Relaxed point defects in Ni4SiP (Pnma)

Each is one defect in a periodic cell, named by the atoms that it adds and removes. Nearby atoms may have rearranged, and its site needn't be the most stable one. Unless it was free, the lattice is the bulk crystal's, which may come from another functional.

One Ni vacancy (Ni63P16Si16), relaxed in r2SCAN:
95
Lattice="5.8809 -6.5932 0 11.7618 0 0 23.5236 0 13.6069" pbc="T T T"
Ni 13.862 -4.132 0.748
Ni 7.981 -0.813 0.748
Ni 7.963 -4.14 0.764
Si 10.25 -4.127 0.804
Si 16.144 -4.12 0.798
Ni 2.083 -0.805 0.764
Si 4.369 -0.817 0.804
Si 10.263 -0.825 0.798
Ni 17.692 -5.769 0.946
Ni 11.818 -5.769 0.967
Ni 5.934 -2.454 0.98
Ni 11.815 -2.491 0.98
Ni 9.449 -5.769 2.177
Ni 15.338 -5.769 2.176
Ni 9.448 -2.471 2.175
Ni 15.329 -2.474 2.175
P 13.207 -5.769 2.584
P 19.076 -5.769 2.572
P 7.32 -2.469 2.595
P 13.201 -2.475 2.595
Ni 11.343 -4.122 2.932
Ni 17.241 -4.121 2.916
Ni 11.36 -0.824 2.916
Ni 17.223 -0.823 2.932
Ni 14.301 -4.122 3.879
Ni 20.162 -4.123 3.873
Ni 8.42 -0.823 3.879
Ni 14.282 -0.822 3.873
P 16.146 -5.769 4.214
P 22.023 -5.769 4.214
P 10.261 -2.471 4.211
P 16.142 -2.474 4.211
Ni 18.274 -5.769 4.621
Ni 24.157 -5.769 4.62
Ni 12.392 -2.472 4.632
Ni 18.272 -2.473 4.632
Ni 20.637 -5.769 5.836
Ni 26.531 -5.769 5.842
Ni 14.755 -2.475 5.829
Ni 20.636 -2.47 5.829
Ni 16.799 -4.128 6.048
Si 19.079 -4.129 6.006
Ni 22.68 -4.123 6.039
Si 24.967 -4.128 5.997
Si 13.198 -0.816 6.006
Ni 16.799 -0.822 6.039
Si 19.086 -0.817 5.997
Ni 22.68 -0.817 6.048
Si 22.09 -5.769 7.618
Ni 24.373 -5.769 7.582
Si 27.995 -5.769 7.639
Si 16.21 -2.479 7.609
Ni 18.499 -2.467 7.573
Si 22.091 -2.466 7.609
Ni 24.38 -2.478 7.573
Ni 18.537 -5.769 7.679
Ni 20.547 -4.11 7.761
Ni 26.417 -4.135 7.779
Ni 14.666 -0.835 7.761
Ni 20.536 -0.81 7.779
Ni 22.887 -4.117 8.994
Ni 28.781 -4.113 8.986
Ni 17.006 -0.828 8.994
Ni 22.9 -0.832 8.986
P 25.021 -4.115 9.395
P 30.913 -4.118 9.381
P 19.14 -0.83 9.395
P 25.032 -0.827 9.381
Ni 32.689 -5.769 9.719
Ni 20.976 -2.466 9.718
Ni 26.857 -2.479 9.718
Ni 26.934 -5.769 9.779
Ni 23.931 -5.769 10.676
Ni 29.802 -2.5 10.682
Ni 23.921 -2.445 10.682
P 27.958 -4.105 11.023
P 33.83 -4.114 11.019
P 22.077 -0.84 11.023
P 27.949 -0.83 11.019
Ni 25.82 -4.107 11.427
Ni 31.704 -4.112 11.423
Ni 25.823 -0.833 11.423
Ni 31.701 -0.838 11.427
Ni 29.356 -4.106 12.643
Ni 35.225 -4.121 12.631
Ni 23.475 -0.839 12.643
Ni 29.344 -0.824 12.631
Si 30.866 -5.769 12.723
Ni 27.337 -5.769 12.781
Ni 33.174 -5.769 12.821
Si 36.791 -5.769 12.786
Si 25.022 -2.467 12.801
Ni 27.308 -2.469 12.842
Si 30.903 -2.478 12.801
Ni 33.189 -2.476 12.842
